Relaxed structures from a DFT study of Sb substituting for Si at the Σ5 (310)[001] symmetric tilt grain boundary in fluorite CoSi2

They can include metastable forms and reference structures, such as a clean host or a free molecule. Learned potentials proposed many of the starting structures, and made any amorphous part.

A periodic cell (Co58SbSi115), relaxed in r2SCAN with the first 30 atoms held:
174
Lattice="10.6311 0 0 0 8.4046 0 0 0 24.8159" pbc="T T T"
Co 2.725 0.786 0.029
Si 3.656 7.072 0.006
Co 8.019 0.847 0.064
Si 0.061 6.964 0.959
Si 1.296 2.67 1.147
Si 9.299 2.707 1.142
Si 6.72 2.503 1.173
Si 3.938 2.69 1.153
Co 5.468 6.508 1.215
Co 7.831 4.404 1.833
Si 4.041 0.046 1.969
Si 6.635 0.032 1.978
Si 9.235 0.237 1.963
Si 1.421 0.259 1.953
Co 2.629 4.325 1.968
Co 8.079 4.057 22.852
Si 1.355 8.123 22.975
Si 9.35 8.109 22.986
Si 1.401 2.174 23.518
Si 9.254 2.189 23.509
Co 5.449 6.568 23.541
Si 6.733 2.352 23.583
Si 3.936 2.537 23.591
Co 0.077 6.292 23.7
Co 10.608 3.738 24.37
Si 6.377 4.64 24.621
Co 4.04 4.792 24.641
Si 8.87 5.306 24.746
Si 1.798 5.151 24.792
Si 7.248 7.15 24.793
Co 5.314 1.777 2.714
Co 10.606 1.855 2.8
Si 1.361 6 2.805
Si 9.255 6.005 2.765
Si 3.971 5.973 2.866
Si 6.682 6.012 2.996
Si 1.335 3.515 3.65
Si 6.609 3.489 3.641
Si 9.238 3.538 3.602
Co 2.654 7.723 3.625
Si 3.987 3.478 3.656
Co 8.002 7.731 3.662
Co 10.597 5.205 4.421
Si 1.315 0.993 4.484
Si 3.994 0.99 4.478
Si 6.626 0.985 4.489
Si 9.305 1.01 4.498
Co 5.303 5.156 4.544
Co 2.663 2.657 5.322
Co 7.946 2.676 5.301
Si 1.314 6.876 5.307
Si 3.981 6.872 5.323
Si 9.305 6.884 5.331
Si 6.632 6.884 5.351
Si 1.332 4.378 6.106
Si 9.277 4.372 6.121
Co 5.304 0.157 6.174
Co 10.622 0.152 6.166
Si 3.965 4.336 6.19
Si 6.647 4.35 6.199
Si 1.323 1.833 6.989
Si 3.978 1.835 7.032
Si 6.63 1.844 7.029
Si 9.278 1.841 6.992
Co 2.647 6.045 7
Co 7.97 6.059 7.004
Co 0.009 3.549 7.767
Si 1.318 7.725 7.823
Si 3.991 7.704 7.848
Si 9.276 7.752 7.84
Co 5.314 3.539 7.89
Si 6.612 7.707 7.871
Si 1.299 5.241 8.647
Si 9.342 5.253 8.628
Co 2.624 0.962 8.711
Co 7.937 0.986 8.732
Si 3.939 5.188 8.68
Si 6.691 5.187 8.676
Si 1.316 2.713 9.445
Si 9.289 2.694 9.386
Si 3.914 2.716 9.464
Si 6.649 2.758 9.618
Co 5.308 6.805 9.608
Co 10.621 7.002 9.555
Si 3.974 0.113 10.319
Co 8.145 4.391 10.327
Si 6.593 0.115 10.357
Co 2.567 4.383 10.402
Si 1.282 0.303 10.453
Si 9.265 0.287 10.467
Co 5.174 1.852 11.123
Si 1.409 6.253 11.102
Si 9.178 6.261 11.111
Co 10.559 2.133 11.171
Si 6.669 5.882 11.172
Si 3.909 6.075 11.165
Co 0.015 4.7 11.889
Si 1.785 3.178 12.242
Co 6.571 3.631 12.212
Si 4.248 3.774 12.185
Si 8.801 3.327 12.299
Si 3.379 1.264 12.376
Si 6.962 1.345 12.407
Co 7.849 7.61 12.443
Co 2.647 7.548 12.5
Sb 10.547 1.29 13.36
Si 1.32 5.629 13.543
Co 5.154 1.904 13.619
Si 6.673 5.69 13.558
Si 9.352 5.654 13.552
Si 3.917 5.875 13.585
Co 2.8 3.963 14.234
Co 7.985 4.048 14.374
Si 4.017 8.371 14.391
Si 6.556 8.362 14.378
Si 1.526 8.008 14.468
Si 9.055 7.965 14.451
Co 5.311 6.608 15.137
Co 0.021 6.495 15.224
Si 1.442 2.411 15.312
Si 6.629 2.414 15.301
Si 3.976 2.377 15.429
Si 9.188 2.424 15.354
Si 1.392 4.848 16.049
Co 2.664 0.647 16.116
Co 7.937 0.651 16.079
Si 4.013 4.902 16.068
Si 6.641 4.916 16.084
Si 9.279 4.868 16.09
Co 0.026 3.187 16.888
Si 1.318 7.377 16.947
Si 4.021 7.395 16.941
Si 6.611 7.388 16.931
Si 9.317 7.391 16.935
Co 5.324 3.245 16.99
Co 2.681 5.715 17.741
Si 1.334 1.502 17.78
Si 4.004 1.515 17.808
Si 6.636 1.526 17.78
Si 9.299 1.508 17.762
Co 7.963 5.734 17.764
Si 1.343 4.035 18.582
Si 9.3 4.029 18.567
Si 3.985 4.053 18.646
Si 6.654 4.068 18.638
Co 0.004 8.24 18.597
Co 5.323 8.238 18.635
Co 2.656 2.351 19.449
Co 7.976 2.365 19.446
Si 1.352 6.558 19.444
Si 9.3 6.565 19.442
Si 3.986 6.562 19.48
Si 6.662 6.573 19.484
Si 9.304 0.681 20.248
Co 10.619 4.864 20.235
Si 1.354 0.65 20.27
Si 4.009 0.701 20.318
Si 6.64 0.703 20.299
Co 5.312 4.879 20.344
Si 1.278 3.149 21.078
Si 3.923 3.236 21.122
Si 6.696 3.235 21.128
Si 9.331 3.165 21.096
Co 2.675 7.427 21.186
Co 8.024 7.455 21.173
Si 1.321 5.739 21.862
Si 6.729 5.7 21.908
Si 9.332 5.721 21.926
Co 0 1.364 21.969
Co 5.315 1.622 22.044
Si 3.962 5.651 22.067
Co 2.456 4.036 22.784
Si 4.029 8.314 22.791
Si 6.658 8.319 22.761

A periodic cell (Co58SbSi115), relaxed in r2SCAN with the first 30 atoms held:
174
Lattice="10.6311 0 0 0 8.4046 0 0 0 24.8159" pbc="T T T"
Co 2.725 0.786 0.029
Si 3.656 7.072 0.006
Co 8.019 0.847 0.064
Si 0.061 6.964 0.959
Si 1.296 2.67 1.147
Si 9.299 2.707 1.142
Si 6.72 2.503 1.173
Si 3.938 2.69 1.153
Co 5.468 6.508 1.215
Co 7.831 4.404 1.833
Si 4.041 0.046 1.969
Si 6.635 0.032 1.978
Si 9.235 0.237 1.963
Si 1.421 0.259 1.953
Co 2.629 4.325 1.968
Co 8.079 4.057 22.852
Si 1.355 8.123 22.975
Si 9.35 8.109 22.986
Si 1.401 2.174 23.518
Si 9.254 2.189 23.509
Co 5.449 6.568 23.541
Si 6.733 2.352 23.583
Si 3.936 2.537 23.591
Co 0.077 6.292 23.7
Co 10.608 3.738 24.37
Si 6.377 4.64 24.621
Co 4.04 4.792 24.641
Si 8.87 5.306 24.746
Si 1.798 5.151 24.792
Si 7.248 7.15 24.793
Co 5.315 1.774 2.716
Co 10.608 1.854 2.796
Si 1.357 5.994 2.809
Si 9.26 5.998 2.768
Si 3.973 5.967 2.863
Si 6.684 6.008 2.993
Si 1.337 3.509 3.649
Si 6.619 3.478 3.643
Si 9.242 3.532 3.602
Co 2.656 7.715 3.624
Si 3.984 3.47 3.657
Co 8.006 7.723 3.661
Co 10.599 5.19 4.431
Si 1.318 0.986 4.477
Si 3.998 0.978 4.479
Si 6.63 0.974 4.491
Si 9.31 1.003 4.49
Co 5.307 5.144 4.536
Co 2.656 2.645 5.325
Co 7.964 2.661 5.3
Si 1.318 6.864 5.307
Si 3.985 6.858 5.318
Si 6.644 6.866 5.35
Si 9.303 6.866 5.335
Co 10.622 0.146 6.144
Si 9.297 4.348 6.146
Si 1.323 4.353 6.113
Co 5.315 0.133 6.173
Si 3.975 4.317 6.181
Si 6.667 4.336 6.179
Si 1.321 1.815 7.003
Si 3.978 1.799 7.008
Si 6.66 1.806 7.021
Si 9.287 1.829 7.016
Co 2.658 6.028 6.998
Co 7.973 6.03 7.012
Co 0.016 3.526 7.823
Co 5.354 3.496 7.84
Si 1.302 7.702 7.808
Si 9.264 7.744 7.811
Si 4 7.686 7.854
Si 6.627 7.691 7.872
Si 1.341 5.172 8.593
Si 4.011 5.17 8.639
Co 2.611 0.927 8.709
Si 6.692 5.155 8.685
Si 9.319 5.218 8.668
Co 7.95 0.969 8.754
Si 3.981 2.617 9.378
Si 1.334 2.706 9.518
Si 9.304 2.665 9.456
Co 10.55 7.03 9.506
Si 6.636 2.714 9.615
Co 5.328 6.813 9.61
Si 3.94 0.08 10.353
Si 6.592 0.119 10.367
Si 1.216 0.347 10.421
Co 2.831 4.252 10.375
Co 8.099 4.339 10.375
Si 9.241 0.259 10.558
Co 5.136 1.852 11.14
Sb 1.327 6.027 11.15
Si 9.149 6.186 11.133
Si 6.663 5.869 11.199
Si 4.04 6.029 11.219
Co 10.546 2.067 11.284
Si 1.709 3.179 12.215
Si 8.719 3.075 12.302
Co 6.534 3.609 12.277
Si 4.229 3.757 12.277
Co 10.347 4.606 12.3
Si 3.336 1.244 12.403
Si 6.903 1.319 12.435
Co 7.846 7.631 12.458
Co 2.673 7.532 12.579
Si 10.588 1.435 13.375
Co 5.109 1.902 13.637
Si 6.646 5.683 13.577
Si 3.888 5.88 13.632
Si 9.193 5.918 13.647
Si 1.268 5.642 13.739
Co 2.753 3.972 14.247
Co 8.065 4.077 14.342
Si 1.394 8.169 14.408
Si 9.179 8.225 14.403
Si 3.987 8.362 14.42
Si 6.554 8.358 14.41
Si 1.344 2.382 15.226
Si 9.27 2.4 15.25
Co 5.309 6.602 15.162
Si 6.644 2.464 15.259
Co 10.616 6.605 15.293
Si 3.923 2.394 15.436
Co 2.623 0.67 16.116
Co 7.932 0.71 16.07
Si 1.354 4.872 16.102
Si 3.988 4.912 16.078
Si 6.659 4.917 16.076
Si 9.282 4.899 16.101
Co 0.01 3.204 16.883
Si 4 7.419 16.935
Si 6.615 7.422 16.924
Co 5.319 3.264 16.962
Si 1.318 7.41 16.968
Si 9.273 7.444 16.952
Si 1.316 1.531 17.779
Si 3.992 1.535 17.795
Si 9.285 1.542 17.755
Si 6.627 1.554 17.77
Co 2.671 5.733 17.753
Co 7.949 5.753 17.766
Si 1.335 4.043 18.584
Si 9.285 4.045 18.563
Si 3.985 4.067 18.642
Si 6.64 4.084 18.629
Co 5.315 8.259 18.626
Co 10.62 8.268 18.614
Co 2.656 2.366 19.447
Co 7.96 2.384 19.449
Si 1.339 6.577 19.447
Si 9.294 6.579 19.439
Si 3.983 6.578 19.477
Si 6.65 6.59 19.483
Co 10.611 4.872 20.23
Si 1.356 0.668 20.269
Si 4.005 0.714 20.319
Si 6.633 0.714 20.296
Si 9.286 0.705 20.251
Co 5.307 4.893 20.346
Si 1.274 3.159 21.078
Si 3.921 3.244 21.121
Si 6.686 3.247 21.13
Si 9.326 3.174 21.095
Co 2.673 7.437 21.185
Co 8.021 7.465 21.171
Si 1.319 5.743 21.858
Si 6.731 5.707 21.907
Si 9.328 5.728 21.924
Co 10.629 1.367 21.968
Co 5.313 1.627 22.043
Si 3.954 5.658 22.067
Co 2.453 4.04 22.785
Si 4.029 8.318 22.791
Si 6.654 8.322 22.761

A periodic cell (Co58SbSi115), relaxed in r2SCAN with the first 30 atoms held:
174
Lattice="10.6311 0 0 0 8.4046 0 0 0 24.8159" pbc="T T T"
Co 2.725 0.786 0.029
Si 3.656 7.072 0.006
Co 8.019 0.847 0.064
Si 0.061 6.964 0.959
Si 1.296 2.67 1.147
Si 9.299 2.707 1.142
Si 6.72 2.503 1.173
Si 3.938 2.69 1.153
Co 5.468 6.508 1.215
Co 7.831 4.404 1.833
Si 4.041 0.046 1.969
Si 6.635 0.032 1.978
Si 9.235 0.237 1.963
Si 1.421 0.259 1.953
Co 2.629 4.325 1.968
Co 8.079 4.057 22.852
Si 1.355 8.123 22.975
Si 9.35 8.109 22.986
Si 1.401 2.174 23.518
Si 9.254 2.189 23.509
Co 5.449 6.568 23.541
Si 6.733 2.352 23.583
Si 3.936 2.537 23.591
Co 0.077 6.292 23.7
Co 10.608 3.738 24.37
Si 6.377 4.64 24.621
Co 4.04 4.792 24.641
Si 8.87 5.306 24.746
Si 1.798 5.151 24.792
Si 7.248 7.15 24.793
Co 5.313 1.776 2.716
Co 10.604 1.852 2.801
Si 1.357 5.995 2.809
Si 9.253 6.003 2.768
Si 3.971 5.971 2.868
Si 6.677 6.008 2.999
Si 6.606 3.487 3.643
Si 9.234 3.533 3.605
Co 2.65 7.719 3.627
Si 1.334 3.51 3.652
Si 3.981 3.473 3.661
Co 7.999 7.728 3.665
Co 10.593 5.197 4.425
Si 1.305 0.984 4.491
Si 3.989 0.985 4.481
Si 6.62 0.978 4.495
Si 9.305 1.004 4.504
Co 5.298 5.151 4.55
Co 2.654 2.648 5.329
Co 7.942 2.67 5.301
Si 1.308 6.868 5.31
Si 3.97 6.864 5.331
Si 9.298 6.873 5.337
Si 6.629 6.878 5.357
Si 1.317 4.363 6.113
Si 9.277 4.359 6.129
Co 5.295 0.149 6.181
Co 10.614 0.137 6.179
Si 3.956 4.327 6.192
Si 6.641 4.34 6.203
Si 1.313 1.821 7
Si 3.959 1.817 7.04
Si 6.627 1.833 7.029
Si 9.274 1.832 6.997
Co 2.629 6.033 7.005
Co 7.969 6.046 7.011
Co 0.002 3.531 7.784
Si 1.296 7.705 7.846
Si 3.968 7.699 7.848
Co 5.304 3.523 7.892
Si 6.611 7.697 7.873
Si 9.275 7.735 7.865
Si 9.329 5.231 8.645
Co 2.59 0.947 8.731
Co 7.943 0.982 8.728
Si 1.287 5.222 8.657
Si 3.925 5.174 8.675
Si 6.688 5.172 8.678
Si 3.882 2.71 9.449
Si 9.3 2.667 9.42
Si 1.291 2.696 9.483
Si 6.647 2.738 9.611
Co 5.289 6.793 9.585
Co 10.607 6.963 9.594
Si 3.962 0.107 10.323
Si 6.56 0.121 10.327
Co 8.141 4.356 10.342
Co 2.561 4.37 10.411
Si 1.258 0.294 10.529
Si 9.241 0.283 10.518
Co 5.143 1.879 11.107
Si 9.121 6.248 11.123
Si 1.441 6.26 11.101
Si 6.637 5.847 11.155
Si 3.913 6.073 11.159
Co 10.559 2.114 11.261
Co 0.023 4.709 11.818
Co 6.578 3.637 12.225
Si 4.256 3.791 12.19
Si 1.772 3.179 12.278
Si 8.827 3.242 12.327
Co 7.716 7.668 12.258
Si 3.37 1.278 12.371
Si 6.908 1.376 12.378
Co 2.642 7.567 12.489
Si 0.099 1.596 13.368
Si 1.383 5.657 13.518
Si 6.693 5.723 13.541
Co 5.123 1.937 13.618
Si 9.495 5.44 13.58
Si 3.942 5.9 13.573
Co 2.839 3.983 14.223
Sb 9.216 8.129 14.176
Si 6.469 0.02 14.365
Co 7.983 4.057 14.366
Si 1.464 8.156 14.394
Si 3.979 8.38 14.389
Co 5.322 6.633 15.131
Si 1.409 2.417 15.241
Co 0.089 6.469 15.205
Si 6.631 2.447 15.293
Si 9.275 2.451 15.266
Si 3.968 2.401 15.438
Si 1.431 4.847 16.039
Co 2.648 0.681 16.106
Co 7.943 0.699 16.052
Si 4.031 4.923 16.065
Si 6.648 4.934 16.077
Si 9.292 4.879 16.094
Co 0.044 3.204 16.879
Si 1.336 7.392 16.921
Si 4.019 7.421 16.927
Si 6.631 7.418 16.913
Si 9.329 7.395 16.939
Co 5.33 3.261 16.99
Si 9.31 1.529 17.736
Co 2.696 5.733 17.736
Si 1.339 1.524 17.779
Si 4.004 1.533 17.802
Si 6.652 1.542 17.761
Co 7.97 5.751 17.753
Si 1.356 4.05 18.575
Si 9.309 4.039 18.558
Si 3.992 4.067 18.646
Si 6.662 4.085 18.634
Co 0.015 8.252 18.584
Co 5.333 8.255 18.618
Co 7.985 2.377 19.434
Si 1.358 6.569 19.433
Si 9.31 6.577 19.435
Co 2.665 2.364 19.451
Si 3.997 6.579 19.474
Si 6.668 6.587 19.475
Si 9.309 0.692 20.232
Co 10.624 4.872 20.228
Si 1.361 0.662 20.263
Si 4.016 0.708 20.311
Si 6.647 0.715 20.291
Co 5.32 4.893 20.343
Si 1.28 3.155 21.076
Si 3.931 3.246 21.122
Si 6.7 3.24 21.121
Si 9.335 3.171 21.092
Co 2.679 7.435 21.181
Co 8.031 7.465 21.166
Si 1.325 5.745 21.858
Si 6.737 5.709 21.906
Si 9.334 5.724 21.921
Co 0 1.365 21.965
Co 5.319 1.625 22.04
Si 3.962 5.657 22.065
Co 2.456 4.039 22.783
Si 4.031 8.317 22.789
Si 6.66 8.319 22.757

A periodic cell (Co58SbSi115), relaxed in r2SCAN with the first 30 atoms held:
174
Lattice="10.6311 0 0 0 8.4046 0 0 0 24.8159" pbc="T T T"
Co 2.725 0.786 0.029
Si 3.656 7.072 0.006
Co 8.019 0.847 0.064
Si 0.061 6.964 0.959
Si 1.296 2.67 1.147
Si 9.299 2.707 1.142
Si 6.72 2.503 1.173
Si 3.938 2.69 1.153
Co 5.468 6.508 1.215
Co 7.831 4.404 1.833
Si 4.041 0.046 1.969
Si 6.635 0.032 1.978
Si 9.235 0.237 1.963
Si 1.421 0.259 1.953
Co 2.629 4.325 1.968
Co 8.079 4.057 22.852
Si 1.355 8.123 22.975
Si 9.35 8.109 22.986
Si 1.401 2.174 23.518
Si 9.254 2.189 23.509
Co 5.449 6.568 23.541
Si 6.733 2.352 23.583
Si 3.936 2.537 23.591
Co 0.077 6.292 23.7
Co 10.608 3.738 24.37
Si 6.377 4.64 24.621
Co 4.04 4.792 24.641
Si 8.87 5.306 24.746
Si 1.798 5.151 24.792
Si 7.248 7.15 24.793
Co 5.316 1.775 2.719
Co 10.607 1.854 2.799
Si 1.361 5.997 2.807
Si 9.258 6.001 2.769
Si 3.974 5.971 2.867
Si 6.685 6.011 2.997
Si 6.615 3.484 3.647
Si 9.239 3.535 3.607
Co 2.658 7.718 3.627
Si 1.341 3.508 3.655
Si 3.987 3.472 3.661
Co 8.002 7.73 3.665
Co 10.603 5.196 4.426
Si 1.319 0.99 4.48
Si 4 0.98 4.488
Si 6.623 0.976 4.495
Si 9.308 1.007 4.499
Co 5.307 5.153 4.543
Co 2.666 2.644 5.332
Co 7.955 2.669 5.313
Si 1.323 6.864 5.307
Si 3.98 6.862 5.332
Si 9.311 6.879 5.328
Si 6.638 6.876 5.359
Si 1.331 4.364 6.115
Si 9.296 4.357 6.136
Co 5.302 0.141 6.199
Co 0.001 0.15 6.154
Si 3.961 4.33 6.184
Si 6.645 4.343 6.203
Si 1.33 1.822 7.007
Si 6.646 1.808 6.993
Si 9.292 1.832 7.011
Co 2.649 6.027 7.01
Co 7.987 6.046 7.006
Si 3.956 1.809 7.058
Co 0.026 3.541 7.796
Si 1.327 7.705 7.794
Si 9.3 7.731 7.821
Co 5.27 3.539 7.87
Si 3.987 7.686 7.878
Si 6.622 7.704 7.892
Si 9.378 5.272 8.647
Si 1.308 5.241 8.679
Si 3.913 5.167 8.709
Si 6.703 5.253 8.656
Co 2.588 0.921 8.76
Co 8.003 0.921 8.767
Si 9.405 2.666 9.443
Si 1.299 2.679 9.511
Si 3.836 2.687 9.495
Co 5.303 6.766 9.64
Co 0.024 7.066 9.552
Sb 6.662 2.756 9.707
Si 3.941 0.056 10.368
Co 8.271 4.432 10.4
Si 6.63 8.4 10.438
Co 2.543 4.346 10.456
Si 1.292 0.296 10.613
Si 9.297 0.291 10.594
Si 1.369 6.208 11.111
Si 9.267 6.271 11.138
Co 5.08 1.779 11.209
Si 6.71 5.861 11.197
Si 3.892 6.037 11.198
Co 10.559 2.115 11.32
Co 0.014 4.664 11.976
Co 6.581 3.597 12.272
Si 4.222 3.746 12.254
Si 3.32 1.233 12.435
Si 1.74 3.119 12.374
Si 8.836 3.261 12.415
Si 6.927 1.301 12.457
Co 2.586 7.536 12.504
Co 7.907 7.612 12.466
Si 10.552 1.436 13.394
Si 1.318 5.688 13.571
Si 6.684 5.71 13.581
Si 9.325 5.729 13.576
Si 3.898 5.893 13.602
Co 5.135 1.874 13.665
Co 2.789 3.993 14.27
Co 7.987 4.072 14.398
Si 9.2 8.141 14.391
Si 1.376 8.161 14.396
Si 6.578 8.343 14.413
Si 3.98 8.355 14.42
Co 5.307 6.615 15.149
Si 1.358 2.398 15.206
Si 9.257 2.403 15.244
Co 0.011 6.542 15.234
Si 6.638 2.43 15.305
Si 3.936 2.392 15.445
Si 1.385 4.868 16.042
Co 2.613 0.669 16.101
Co 7.963 0.681 16.064
Si 4.008 4.914 16.082
Si 6.635 4.923 16.097
Si 9.276 4.889 16.087
Co 0.019 3.207 16.863
Si 1.313 7.389 16.933
Si 3.998 7.422 16.93
Si 6.621 7.416 16.921
Si 9.304 7.411 16.92
Co 5.315 3.251 16.992
Si 9.301 1.536 17.745
Co 2.676 5.734 17.744
Si 1.317 1.53 17.771
Si 3.984 1.523 17.795
Si 6.641 1.538 17.766
Co 7.956 5.753 17.765
Si 1.337 4.045 18.566
Si 9.294 4.04 18.552
Si 3.979 4.068 18.646
Si 6.65 4.082 18.635
Co 5.317 8.254 18.62
Co 10.63 8.257 18.593
Co 2.651 2.363 19.445
Co 7.973 2.378 19.441
Si 1.343 6.573 19.437
Si 9.3 6.579 19.434
Si 3.984 6.576 19.476
Si 6.655 6.588 19.481
Si 9.298 0.696 20.239
Co 10.615 4.87 20.224
Si 1.352 0.662 20.262
Si 4.005 0.711 20.313
Si 6.636 0.712 20.292
Co 5.31 4.891 20.344
Si 1.274 3.157 21.075
Si 3.921 3.242 21.119
Si 6.693 3.242 21.125
Si 9.329 3.171 21.092
Co 2.671 7.436 21.182
Co 8.024 7.464 21.168
Si 1.318 5.742 21.854
Si 6.732 5.707 21.906
Si 9.331 5.725 21.92
Co 10.629 1.366 21.966
Co 5.314 1.626 22.04
Si 3.956 5.659 22.065
Co 2.454 4.039 22.782
Si 4.028 8.316 22.787
Si 6.656 8.321 22.759

A slab (Co58SbSi115, net moment 0.5 μB), relaxed in r2SCAN with the first 30 atoms held:
174
Lattice="10.6311 0 0 0 8.4046 0 0 0 37.41" pbc="T T F"
Co 8.067 4.074 16.045
Si 1.344 8.139 16.164
Si 9.346 8.125 16.172
Si 1.404 2.187 16.713
Si 9.239 2.201 16.705
Co 5.44 6.574 16.734
Si 6.723 2.365 16.77
Si 3.931 2.54 16.78
Co 0.066 6.302 16.896
Co 10.599 3.744 17.556
Si 6.369 4.648 17.812
Co 4.032 4.795 17.834
Si 8.862 5.316 17.937
Co 2.718 0.79 18.036
Si 1.79 5.16 17.973
Si 3.649 7.077 18.015
Si 7.239 7.159 17.986
Co 8.003 0.861 18.071
Si 0.05 6.97 18.975
Si 9.291 2.719 19.149
Si 6.713 2.516 19.182
Si 1.285 2.681 19.154
Si 3.923 2.696 19.159
Co 5.461 6.512 19.225
Co 7.825 4.416 19.842
Si 6.624 0.042 19.986
Si 4.031 0.055 19.976
Si 9.226 0.244 19.969
Si 1.411 0.268 19.961
Co 2.617 4.339 19.97
Si 10.623 1.451 6.503
Co 5.287 1.533 6.809
Si 9.37 5.75 6.824
Si 1.227 5.724 6.862
Si 3.936 5.68 6.882
Co 2.613 4.083 7.545
Co 7.977 4.099 7.561
Si 1.392 8.197 7.587
Si 9.22 8.179 7.566
Si 3.965 8.306 7.597
Si 6.634 8.348 7.654
Co 5.323 6.604 8.299
Si 1.301 2.383 8.418
Si 3.968 2.435 8.4
Si 6.642 2.421 8.401
Si 9.284 2.429 8.398
Co -0.001 6.636 8.54
Si 3.979 4.898 9.248
Si 6.645 4.931 9.205
Si 9.268 4.924 9.246
Co 2.662 0.711 9.265
Co 7.988 0.727 9.275
Si 1.341 4.91 9.271
Co 5.308 3.253 10.104
Co 10.616 3.25 10.077
Si 4.024 7.426 10.056
Si 6.633 7.428 10.065
Si 1.349 7.459 10.143
Si 9.289 7.467 10.154
Si 1.318 1.561 10.93
Si 3.994 1.557 10.922
Si 6.642 1.575 10.928
Si 9.314 1.562 10.945
Co 2.695 5.769 10.935
Co 7.941 5.765 10.937
Si 1.345 4.071 11.759
Si 3.99 4.077 11.795
Si 6.628 4.087 11.775
Si 9.277 4.07 11.752
Co 0.015 8.284 11.82
Co 5.321 8.269 11.762
Co 2.665 2.381 12.606
Co 7.961 2.401 12.62
Si 1.354 6.592 12.634
Si 9.294 6.599 12.62
Si 3.992 6.599 12.668
Si 6.652 6.604 12.656
Si 9.287 0.722 13.434
Co 10.615 4.896 13.412
Si 1.37 0.692 13.461
Si 4.014 0.725 13.472
Si 6.625 0.729 13.463
Co 5.31 4.905 13.507
Si 1.278 3.175 14.248
Si 9.322 3.198 14.279
Si 3.928 3.255 14.292
Si 6.683 3.259 14.304
Co 8.012 7.484 14.347
Co 2.678 7.458 14.373
Si 6.72 5.721 15.085
Si 9.321 5.746 15.105
Si 1.323 5.762 15.053
Co 10.624 1.396 15.156
Co 5.31 1.634 15.222
Si 3.959 5.67 15.24
Si 6.65 8.329 15.946
Co 2.46 4.046 15.96
Si 4.025 8.332 15.982
Co 5.304 1.79 20.724
Co 10.596 1.863 20.808
Si 1.344 6.004 20.83
Si 9.247 6.011 20.793
Si 3.967 5.976 20.886
Si 6.667 6.013 21.017
Si 9.229 3.543 21.621
Co 2.642 7.729 21.642
Si 1.32 3.527 21.665
Si 3.975 3.487 21.672
Si 6.606 3.495 21.662
Co 7.993 7.737 21.678
Si 1.296 0.999 22.505
Si 3.979 1 22.493
Si 6.619 0.992 22.501
Si 9.293 1.021 22.512
Co 10.582 5.202 22.459
Co 5.298 5.154 22.583
Co 2.642 2.669 23.337
Co 7.946 2.684 23.323
Si 1.293 6.883 23.329
Si 3.962 6.871 23.336
Si 6.635 6.883 23.376
Si 9.284 6.883 23.369
Co 5.295 0.157 24.179
Co 10.592 0.164 24.185
Si 3.971 4.315 24.232
Si 1.29 4.361 24.165
Si 9.283 4.359 24.18
Si 6.632 4.335 24.253
Si 3.965 1.833 25.027
Si 6.633 1.828 25.023
Si 1.283 1.854 25
Co 2.622 6.032 25.009
Co 7.963 6.043 25.047
Si 9.257 1.849 25.05
Si 1.304 7.724 25.837
Si 3.945 7.721 25.826
Co 10.612 3.537 25.886
Si 6.629 7.725 25.872
Si 9.243 7.776 25.881
Co 5.328 3.469 25.961
Co 2.589 1.005 26.693
Si 1.295 5.245 26.725
Si 3.955 5.189 26.651
Si 6.687 5.157 26.735
Si 9.291 5.223 26.724
Co 7.901 1.043 26.783
Si 3.944 2.614 27.537
Co 5.287 6.835 27.503
Co 10.611 6.984 27.527
Si 1.287 2.684 27.563
Si 9.303 2.694 27.555
Si 6.561 2.691 27.782
Si 3.888 0.079 28.27
Si 6.557 0.11 28.373
Si 1.228 0.248 28.433
Co 2.692 4.381 28.351
Si 9.203 0.22 28.534
Co 8.072 4.38 28.466
Si 3.867 6.111 29.149
Si 9.308 6.194 29.109
Si 6.396 5.828 29.218
Co 10.544 1.972 29.333
Si 1.243 6.031 29.285
Co 4.993 1.581 29.485
Si 4.19 3.624 29.815
Si 1.492 3.473 29.967
Co 2.629 7.782 29.955
Co 6.462 3.453 30.106
Co 7.728 7.527 30.068
Si 8.664 2.886 30.187
Co 10.197 4.534 30.337
Si 6.879 1.157 30.632
Si 7.957 5.215 30.921
Sb 2.88 1.518 31.204
